Relaxed surfaces of Al2In2Pd7Pt (Pm)

Miller indices refer to the conventional cell with roughly a = 5.6 Å, b = 4.1 Å, c = 8.0 Å, beta = 90.1°. A slab's termination, or an adsorbate's site, needn't be the most stable one. Unless it was free, the lattice is the bulk crystal's, which may come from another functional.

A (210) slab (10 Al, 10 In, 35 Pd and 5 Pt atoms), relaxed in r2SCAN+rVV10 with the first 12 atoms held:
60
Lattice="8.0194 0 0 -0.0023 9.9554 0 0 0 24.2912" pbc="T T F"
Pd 6.215 2.299 11.849
In 7.204 4.809 11.818
Pd 5.756 7.321 11.783
Al 4.887 9.755 11.864
Pt 7.512 9.753 11.868
Pd 4.573 4.625 12.09
Pd 0.565 7.043 12.195
Al 0.831 1.923 12.406
Pd 3.476 1.915 12.418
Pd 2.244 9.365 12.443
Pd 1.756 4.343 12.508
In 3.195 6.853 12.478
In 7.223 7.854 7.069
Pd 5.788 0.511 7.291
Pd 6.289 5.329 7.3
Pt 7.454 2.828 7.445
Al 4.883 2.87 7.432
Pd 4.588 7.597 7.558
In 3.159 9.871 7.643
Pd 0.539 0.117 7.693
Pd 2.245 2.497 7.797
Pd 3.529 5.009 7.835
Al 0.911 4.902 7.873
Pd 1.769 7.4 7.901
Pd 6.207 8.781 9.513
In 7.195 1.324 9.595
Pd 5.791 3.913 9.552
Al 4.88 6.304 9.626
Pt 7.529 6.318 9.552
Pd 4.533 1.152 9.727
Pd 0.599 3.551 9.994
Al 0.817 8.464 10.037
In 3.221 3.414 10.143
Pd 2.246 5.927 10.146
Pd 3.452 8.466 10.093
Pd 1.788 0.907 10.204
Pd 5.786 0.802 14.086
Pd 6.203 5.73 14.129
In 7.223 8.241 14.136
Al 4.884 3.23 14.242
Pt 7.487 3.197 14.197
Pd 4.6 8.111 14.313
Pd 0.521 0.558 14.555
Al 0.814 5.371 14.635
In 3.183 0.377 14.699
Pd 3.484 5.371 14.748
Pd 1.792 7.767 14.741
Pd 2.252 2.889 14.786
Pd 5.772 4.308 16.413
Pt 7.546 6.657 16.442
Al 4.976 6.775 16.423
Pd 4.542 1.687 16.517
Pd 6.243 9.198 16.466
In 7.17 1.812 16.664
Pd 0.578 4.094 16.724
Al 0.81 8.789 16.848
Pd 3.436 8.841 16.852
Pd 1.756 1.19 16.978
Pd 2.271 6.362 17
In 3.2 3.863 17.233

A (013) slab (10 Al, 10 In, 35 Pd and 5 Pt atoms), relaxed in r2SCAN+rVV10 with the first 12 atoms held:
60
Lattice="5.5623 0 0 0.0034 14.7545 0 0 0 23.7331" pbc="T T F"
Pd 3.917 4.42 11.665
Pd 1.654 11.793 11.658
Pd 2.148 2.041 11.788
In 2.491 6.935 11.751
Pd 3.414 9.417 11.786
In 3.087 14.312 11.75
Al 5.185 2.185 12.01
Pd 5.2 7.087 11.986
Pd 4.515 12.041 12.041
Pt 0.366 14.48 12.009
Pd 1.057 4.686 12.075
Al 0.361 9.588 12.051
In 3.112 6.389 7.053
In 2.46 13.751 7.094
Pd 3.321 1.543 7.304
Pd 1.662 3.895 7.332
Pd 2.206 8.908 7.318
Pd 3.886 11.216 7.336
Pd 4.517 4.169 7.573
Pt 0.322 6.644 7.583
Al 5.273 9.11 7.643
Pd 1.028 11.539 7.598
Pd 5.244 14.02 7.561
Al 0.258 1.792 7.677
Pd 1.669 0.452 9.392
Pd 3.886 7.832 9.412
In 3.097 3.008 9.51
Pd 2.169 5.52 9.524
In 2.465 10.384 9.518
Pd 3.409 12.885 9.518
Pd 4.519 0.742 9.797
Pt 0.375 3.196 9.813
Al 5.177 5.641 9.768
Pd 1.041 8.139 9.833
Pd 5.181 10.547 9.791
Al 0.367 13.042 9.805
Pd 3.937 0.957 13.928
Pd 1.645 8.334 13.905
In 2.476 3.497 14.005
In 3.101 10.866 13.999
Pd 5.154 3.609 14.136
Pd 3.394 6.006 14.072
Pd 2.179 13.379 14.069
Pt 0.404 11.006 14.171
Al 5.183 13.449 14.247
Pd 1.124 1.208 14.308
Al 0.384 6.082 14.266
Pd 4.454 8.567 14.263
Pd 1.717 4.894 16.166
Pd 3.895 12.256 16.151
Pd 3.368 2.477 16.283
Al 0.414 2.659 16.309
Pt 0.422 7.509 16.337
Pd 2.228 9.83 16.277
Al 5.156 9.957 16.309
Pd 5.187 0.141 16.353
Pd 4.579 5.012 16.391
Pd 1.049 12.389 16.409
In 3.174 7.329 16.538
In 2.455 14.702 16.49

A (100) slab (4 Al, 4 In, 14 Pd and 2 Pt atoms), relaxed in r2SCAN+rVV10 with the first 8 atoms held:
24
Lattice="4.1283 0 0 0 8.0194 0 0 0 24.8705" pbc="T T F"
Pd 0 5.773 10.705
Pd 2.064 2.261 11.3
Pd 2.064 7.452 11.797
In 2.064 4.822 12.138
In 0 0.813 12.732
Pd 0 3.444 13.061
Pd 0 6.261 13.565
Pd 2.064 1.802 14.161
In 0 0.844 7.185
Pd 0 3.524 7.697
Pd 0 6.309 8.077
Pd 2.064 1.851 8.585
Pd 2.064 4.586 9.228
Al 2.064 7.183 9.277
Pt 0 0.549 10.015
Al 0 3.188 10.081
Pd 2.064 4.573 14.838
Al 2.064 7.244 14.771
Pt 0 0.539 15.64
Al 0 3.11 15.579
Pd 0 5.796 16.274
Pd 2.064 2.28 16.797
Pd 2.064 7.486 17.163
In 2.064 4.815 17.67

A (001) slab (4 Al, 4 In, 14 Pd and 2 Pt atoms), relaxed in r2SCAN+rVV10 with the first 10 atoms held:
24
Lattice="4.1283 0 0 0 5.5623 0 0 0 29.2813" pbc="T T F"
Al 2.064 5.185 11.447
Pd 0 3.917 12.372
Pd 0 1.057 12.861
In 2.064 2.491 13.811
Pd 2.064 5.2 14.092
Pd 0 3.414 15.189
Al 0 0.361 15.505
Pd 2.064 1.654 16.373
Pd 2.064 4.515 16.83
In 0 3.087 17.82
Pd 0 3.351 7.184
Al 0 0.34 7.655
Pd 2.064 1.724 8.288
Pd 2.064 4.592 8.622
In 0 3.128 9.765
Pt 0 0.372 10.162
Pd 2.064 2.168 11.162
Pt 0 0.373 18.126
Pd 2.064 2.147 19.215
Al 2.064 5.112 19.384
Pd 0 3.843 20.457
Pd 0 1.067 20.809
Pd 2.064 5.15 21.824
In 2.064 2.452 21.928

A (101) slab (12 Al, 12 In, 42 Pd and 6 Pt atoms), relaxed in r2SCAN+rVV10 with the first 26 atoms held:
72
Lattice="8.2565 0 0 0 9.7577 0 0 0 28.0543" pbc="T T F"
Pd 0 4.775 11.741
Pd 4.128 4.775 11.741
Pd 2.064 6.694 12.584
Pd 6.192 6.694 12.584
Pd 2.064 0.758 12.989
Pd 6.192 0.758 12.989
In 0 2.426 12.971
In 4.128 2.426 12.971
Pd 0 8.514 13.05
Pd 4.128 8.514 13.05
Pd 2.064 4.053 13.581
Pd 6.192 4.053 13.581
Al 0 5.945 13.983
Al 4.128 5.945 13.983
In 2.064 8.55 14.769
In 6.192 8.55 14.769
Pd 0 0.788 15.121
Pd 4.128 0.788 15.121
Pt 0 3.791 15.483
Pt 4.128 3.791 15.483
Pd 2.064 5.968 15.541
Pd 6.192 5.968 15.541
Al 2.064 2.27 15.636
Al 6.192 2.27 15.636
Pd 0 7.944 16.313
Pd 4.128 7.944 16.313
Pd 0 1.897 7.384
In 0 9.085 8.14
Pd 2.076 3.511 8.211
Pd 6.18 3.511 8.211
In 4.128 9.166 8.17
Pd 0 5.418 8.493
Pd 4.128 5.366 8.533
Pd 2.088 7.588 8.659
Pd 6.169 7.588 8.659
Pd 2.07 0.851 8.981
Pd 6.187 0.851 8.981
Al 4.128 2.68 9.35
Al 0 2.876 9.572
In 2.06 5.399 10.172
In 6.196 5.399 10.172
Pd 0 7.406 10.543
Pd 4.128 7.393 10.573
Pt 0 0.627 10.924
Pt 4.128 0.621 10.896
Pd 2.098 2.771 10.997
Pd 6.159 2.771 10.997
Al 2.061 8.861 11.022
Al 6.196 8.861 11.022
Pd 2.075 0.164 17.139
Pd 6.181 0.164 17.139
In 0 5.581 17.495
In 4.128 5.564 17.528
Pd 2.063 3.871 17.621
Pd 6.194 3.871 17.621
Pd 0 1.931 17.664
Pd 4.128 1.953 17.696
Pd 2.071 7.266 18.035
Pd 6.185 7.266 18.035
Al 0 9.135 18.52
Al 4.128 9.102 18.563
In 1.886 2.007 19.6
In 6.371 2.007 19.6
Pd 0 4.046 19.691
Pd 4.128 3.975 19.721
Pt 0 6.928 19.915
Al 2.078 5.567 20.023
Al 6.179 5.567 20.023
Pt 4.128 6.932 19.954
Pd 1.977 9.039 20.035
Pd 6.279 9.039 20.035
Pd 4.128 0.953 20.419

A (10-1) slab (6 Al, 6 In, 21 Pd and 3 Pt atoms), relaxed in r2SCAN+rVV10 with the first 12 atoms held:
36
Lattice="4.1283 0 0 0 9.7616 0 0 0 27.2609" pbc="T T F"
Al 2.064 2.951 11.74
Pd 0 0.971 12.112
Pd 2.064 5.5 12.689
Pd 0 7.476 12.721
In 2.064 9.135 12.748
Pt 0 3.627 13.11
Pd 2.064 1.728 13.965
Al 0 5.786 14.602
Pd 0 9.504 14.74
Pd 2.064 7.36 14.813
Pd 2.064 4.335 15.169
In 0 2.33 15.521
Al 2.064 6.175 7.56
Pd 0 4.343 7.686
In 2.064 2.479 7.925
Pd 0 0.805 8.182
Pd 2.064 8.737 8.168
Pt 0 6.913 8.64
Pd 2.064 4.681 9.551
Pd 0 2.833 10.111
Al 0 9.001 10.096
Pd 2.064 0.827 10.23
Pd 2.064 7.489 10.612
In 0 5.484 10.962
Al 2.064 9.509 16.318
Pd 0 7.552 16.677
Pd 2.064 2.317 17.232
Pd 0 4.345 17.246
In 2.064 5.981 17.402
Pt 0 0.444 17.667
Pd 2.064 8.357 18.581
Al 0 2.618 19.076
Pd 0 6.367 19.24
Pd 2.064 4.087 19.338
Pd 2.064 1.139 19.672
In 0 9.021 20.188
